Fe7Sn (I4/mmm)

Fe7Sn was derived from Fe7Si (I4/mmm; itself a constructed crystal) by replacing Si by Sn.

Method
The geometry is from PBEsol (VASP, 450 eV cutoff) under symmetry constraints. Single-point runs followed with r2SCAN (GPAW) and SCAN+rVV10 (VASP). Values from the machine-learned potential PET-OMat-S follow a separate relaxation.

Computing times, on virtual CPUs of a shared Intel Xeon server
Method | k-points | One run
PBEsol (VASP) | 10×10×10 | not given
r2SCAN (GPAW) | 10×10×10 | 16 min on 8 CPUs
SCAN+rVV10 (VASP) | 10×10×10 | not given
PET-OMat-S | n/a | under 1 s on 1 CPU
PBEsol+DMFT (w2dynamics) | 10×10×10 | not given
One run is the wall time to compute the 8-atom cell from scratch, at fixed geometry with those k-points, plus any analysis of its bands, orbitals and charges, which differs between methods. DMFT's k-points and times are for primitive cells, which can have fewer atoms, and one run covers its bands and all the iterations of its loop.

SCAN+rVV10 is the meta-GGA SCAN with nonlocal correlation for dispersion forces. The density of states is a broadened average over interpolated bands, and can be 20% or more from the value at the Fermi level itself. Bulk Fe7Sn was computed with parallel spins. At its relaxed geometry under PBEsol, the lower of two antiparallel starts ends about 65 meV per magnetic atom higher, and no other order was tried.

Structure
The crystal is tetragonal, I4/mmm (No. 139), with a = 4.022 Å, c = 11.904 Å. Its sites are Sn 2b (0, 0, 1/2); Fe 2a (0, 0, 0), 4e (0, 0, 0.2501), 8g (0, 1/2, 0.1359).

Stability
At 0 K, PET-OMat-S finds no imaginary vibration in a supercell of 64 atoms. In PBEsol it is unstable against its elements.

Properties
Property | Method and value
Formation energy (eV/atom) | PBEsol gives 0.027, PET-OMat-S gives 0.040
Spin moment per atom (μB) | PBEsol gives 1.97, r2SCAN gives 2.21, SCAN+rVV10 gives 2.20
Volume per atom (Å³) | PBEsol gives 12.03, PET-OMat-S gives 12.64
Bulk modulus (GPa) | PET-OMat-S gives 125
Density of states at E_F (states/eV per atom) | PBEsol gives 0.85, r2SCAN gives 0.51, SCAN+rVV10 gives 0.52

It has no band gap in PBEsol, and the states at the Fermi level are mainly Fe d. Dynamical mean-field theory (PBEsol+DMFT in w2dynamics; U = 6.6 eV and J = 0.82 eV on Fe d) describes the paramagnet at 600 K. Such results depend on U and J. The paramagnet is a bad metal, in which d electrons of Fe scatter too strongly to form quasiparticles, so it has no mass enhancement. It has unscreened d moments of up to 2.3 μB.